Relaxed structures: Fm-3m Mg2Ge(110) on I-42d CuGaS2(110)

3 cells of Mg2Ge(110) on 2 of CuGaS2(110), with [1-1-2] along [1-10]; the film is strained by −3.4% and −4.8% in the plane and +2.0% along its normal. The learned potential PET-MAD placed the film on the substrate, for up to three pairs of terminations. DFT then relaxed up to 6 Å on each side of the interface, with the rest of the substrate held and the rest of the film rigid, and the same atoms of each slab alone.

The interface (24 Cu, 24 Ga, 30 Ge, 60 Mg and 48 S atoms), relaxed in r2SCAN+rVV10:
186
Lattice="4.3727 6.0972 0 -8.5019 6.0972 0 0 0 57.6" pbc="T T F"
S -3.189 2.337 6.983
S -5.254 8.434 6.983
S -7.486 5.406 7.307
S -1.048 5.406 7.307
Cu -1.369 3.237 7.837
Ga -5.573 6.471 7.828
Ga 0.864 6.471 7.828
Cu -3.434 9.334 7.837
Cu -6.149 8.968 9.005
Cu 0.289 8.968 9.005
S 0.088 2.283 9.215
S -4.242 5.25 9.183
S 2.195 5.25 9.183
Ga -2.126 6.092 9.18
Ga 4.312 6.092 9.18
S -1.976 8.38 9.215
S -3.174 2.287 11.049
Cu -5.294 6.093 11.044
Cu 1.143 6.093 11.044
S -5.239 8.384 11.049
Ga -1.013 3.061 11.059
S -7.455 5.346 11.066
S -1.018 5.346 11.066
Ga -3.078 9.158 11.059
Cu 0 0 12.935
S 0.029 2.285 12.937
Ga -4.251 3.049 12.935
Ga 2.186 3.049 12.935
S -4.22 5.337 12.933
S 2.218 5.337 12.933
Cu -2.065 6.097 12.935
S -2.035 8.382 12.937
S -3.187 2.288 14.813
Cu -1.032 3.049 14.811
S -1.003 5.334 14.809
Ga -5.283 6.097 14.811
Ga 1.154 6.097 14.811
S -5.252 8.385 14.813
Cu -3.097 9.146 14.811
S -3.067 11.431 14.809
Ga 0 0 16.687
S 0.031 2.288 16.685
Cu -4.251 3.049 16.687
Cu 2.186 3.049 16.687
S -4.221 5.334 16.688
S 2.216 5.334 16.688
Ga -2.065 6.097 16.687
S -2.033 8.385 16.685
Ga -1.032 3.049 18.562
S -7.438 5.337 18.564
S -1.001 5.337 18.564
Cu -5.283 6.097 18.562
Cu 1.154 6.097 18.562
S -5.254 8.382 18.561
S 1.183 8.382 18.561
Ga -3.097 9.146 18.562
Cu 0 0 20.438
S 0.029 2.285 20.44
Ga -4.251 3.049 20.438
Ga 2.186 3.049 20.438
S -4.22 5.337 20.436
S 2.218 5.337 20.436
Cu -2.065 6.097 20.438
S -2.035 8.382 20.44
S -3.187 2.288 22.316
Cu -1.032 3.049 22.314
S -1.003 5.334 22.312
Ga -5.283 6.097 22.314
Ga 1.154 6.097 22.314
S -5.252 8.385 22.316
Cu -3.097 9.146 22.314
S -3.067 11.431 22.312
S 0.057 2.287 24.174
Cu 2.182 3.077 24.152
S -4.221 5.336 24.192
S 2.217 5.337 24.193
Ga -8.496 6.095 24.2
Ga -2.068 6.115 24.188
S -2.05 8.398 24.193
Cu 0.087 9.169 24.164
Ga -1.08 3.024 26.002
Cu -5.285 6.158 26.044
S -5.279 8.415 26.007
S 1.183 8.357 25.965
S -7.429 5.349 26.102
S -1.023 5.329 26.084
Cu 1.146 6.082 26.069
Ga -3.12 9.142 26.085
Cu -2.315 6.067 27.794
S 2.154 5.266 27.931
S -1.951 8.385 27.904
S -0.099 2.353 27.977
S -4.432 5.255 27.978
Cu -4.116 11.985 28.023
Ga -6.203 8.948 28.083
Ga -3.671 2.827 28.183
Mg -1.048 4.007 29.77
Mg -1.325 10.106 29.791
Mg -0.958 7.148 29.917
Mg -5.399 7.16 30.017
Mg -1.171 1.044 30.057
Ge 1.07 5.535 30.051
Ge -3.155 5.603 30.066
Ge -7.531 5.668 30.238
Mg -5.162 10.155 30.24
Mg -3.31 4.031 32.212
Ge -1.046 8.573 32.225
Ge -1.117 2.602 32.268
Mg 1.076 4.027 32.309
Mg -3.235 7.125 32.308
Mg 1.156 7.12 32.333
Mg -7.493 7.109 32.397
Ge -5.314 8.621 32.429
Mg -3.144 10.201 32.391
Mg -1.132 1.033 34.599
Mg -5.366 4.021 34.594
Mg -1.101 4.041 34.562
Ge -3.226 5.561 34.558
Ge 1.075 5.585 34.57
Mg -5.34 7.12 34.636
Mg -1.069 7.109 34.568
Mg -5.287 10.136 34.63
Ge -7.498 5.58 34.653
Ge -1.111 2.529 36.886
Mg -3.243 4.072 36.886
Mg 1.048 4.072 36.886
Mg -7.48 7.08 36.886
Mg -3.189 7.08 36.886
Mg 1.103 7.08 36.886
Ge -5.321 8.626 36.886
Ge -1.03 8.626 36.886
Mg -3.162 10.169 36.886
Mg -1.138 1.023 39.173
Mg -5.375 4.031 39.172
Mg -1.083 4.031 39.172
Ge -7.508 5.578 39.173
Ge -3.216 5.578 39.173
Ge 1.076 5.578 39.173
Mg -5.348 7.12 39.173
Mg -1.057 7.12 39.173
Mg -5.294 10.129 39.172
Ge -1.111 2.529 41.459
Mg -3.243 4.072 41.459
Mg 1.048 4.072 41.459
Mg -7.48 7.08 41.459
Mg -3.189 7.08 41.459
Mg 1.103 7.08 41.459
Ge -5.321 8.626 41.459
Ge -1.03 8.626 41.459
Mg -3.162 10.169 41.459
Mg -1.138 1.023 43.746
Mg -5.375 4.031 43.746
Mg -1.083 4.031 43.746
Ge -7.508 5.578 43.746
Ge -3.216 5.578 43.746
Ge 1.076 5.578 43.746
Mg -5.348 7.12 43.746
Mg -1.057 7.12 43.746
Mg -5.294 10.129 43.746
Ge -1.111 2.529 46.032
Mg -3.243 4.072 46.032
Mg 1.048 4.072 46.032
Mg -7.48 7.08 46.032
Mg -3.189 7.08 46.032
Mg 1.103 7.08 46.032
Ge -5.321 8.626 46.032
Ge -1.03 8.626 46.032
Mg -3.162 10.169 46.032
Mg -1.141 1.045 48.344
Mg -5.381 4.006 48.345
Mg -1.089 4.006 48.345
Mg -5.351 7.143 48.344
Mg -1.059 7.143 48.344
Mg -5.3 10.104 48.345
Ge -7.511 5.575 48.36
Ge -3.219 5.575 48.36
Ge 1.073 5.575 48.36
Mg -3.26 3.982 50.559
Mg 1.031 3.982 50.559
Mg -7.475 7.173 50.552
Mg -3.184 7.173 50.552
Mg 1.108 7.173 50.552
Mg -3.179 10.079 50.559
Ge -1.118 2.529 50.656
Ge -5.328 8.627 50.656
Ge -1.037 8.627 50.656

The strained slab of Fm-3m Mg2Ge(110) alone (30 Ge and 60 Mg atoms), relaxed in r2SCAN+rVV10:
90
Lattice="4.3727 6.0972 0 -8.5019 6.0972 0 0 0 34.56" pbc="T T F"
Ge -7.515 5.596 6.92
Ge -3.224 5.596 6.92
Ge 1.068 5.595 6.92
Mg -1.153 0.953 7.037
Mg -5.376 4.142 7.035
Mg -1.085 4.142 7.038
Mg -5.363 7.05 7.039
Mg -1.071 7.05 7.035
Mg -5.294 10.239 7.037
Ge -1.119 2.547 9.239
Ge -5.329 8.645 9.239
Ge -1.037 8.644 9.238
Mg -3.25 4.118 9.258
Mg 1.043 4.118 9.258
Mg -7.491 7.074 9.259
Mg -3.198 7.074 9.258
Mg 1.092 7.073 9.258
Mg -3.167 10.216 9.258
Mg -1.146 1.037 11.559
Mg -5.384 4.057 11.559
Mg -1.093 4.057 11.559
Ge -7.516 5.596 11.572
Ge -3.225 5.596 11.572
Ge 1.067 5.595 11.572
Mg -5.356 7.134 11.559
Mg -1.065 7.134 11.559
Mg -5.303 10.154 11.559
Ge -1.12 2.547 13.846
Mg -3.253 4.09 13.845
Mg 1.039 4.09 13.845
Mg -7.49 7.098 13.845
Mg -3.198 7.098 13.845
Mg 1.093 7.098 13.845
Ge -5.331 8.645 13.846
Ge -1.039 8.645 13.846
Mg -3.171 10.188 13.845
Mg -1.147 1.042 16.132
Mg -5.385 4.05 16.132
Mg -1.093 4.05 16.132
Ge -7.517 5.596 16.132
Ge -3.225 5.596 16.132
Ge 1.066 5.596 16.132
Mg -5.358 7.139 16.132
Mg -1.066 7.139 16.132
Mg -5.303 10.147 16.132
Ge -1.12 2.547 18.419
Mg -3.253 4.09 18.419
Mg 1.039 4.09 18.419
Mg -7.49 7.098 18.419
Mg -3.198 7.098 18.419
Mg 1.093 7.098 18.419
Ge -5.331 8.645 18.419
Ge -1.039 8.645 18.419
Mg -3.171 10.188 18.419
Mg -1.147 1.042 20.705
Mg -5.385 4.05 20.705
Mg -1.093 4.05 20.705
Ge -7.517 5.596 20.705
Ge -3.225 5.596 20.705
Ge 1.066 5.596 20.705
Mg -5.358 7.139 20.705
Mg -1.066 7.139 20.705
Mg -5.303 10.147 20.705
Ge -1.12 2.547 22.992
Mg -3.253 4.09 22.992
Mg 1.039 4.09 22.992
Mg -7.49 7.098 22.991
Mg -3.198 7.098 22.991
Mg 1.093 7.098 22.991
Ge -5.331 8.645 22.992
Ge -1.039 8.645 22.992
Mg -3.171 10.188 22.992
Mg -1.15 1.064 25.303
Mg -5.39 4.025 25.304
Mg -1.099 4.025 25.304
Ge -7.52 5.594 25.319
Ge -3.228 5.594 25.319
Ge 1.063 5.594 25.319
Mg -5.361 7.161 25.303
Mg -1.069 7.161 25.303
Mg -5.309 10.122 25.304
Mg -3.27 4.001 27.518
Mg 1.022 4.001 27.518
Mg -7.485 7.192 27.511
Mg -3.194 7.192 27.511
Mg 1.098 7.192 27.511
Mg -3.189 10.098 27.518
Ge -1.127 2.548 27.615
Ge -5.338 8.645 27.615
Ge -1.046 8.645 27.615
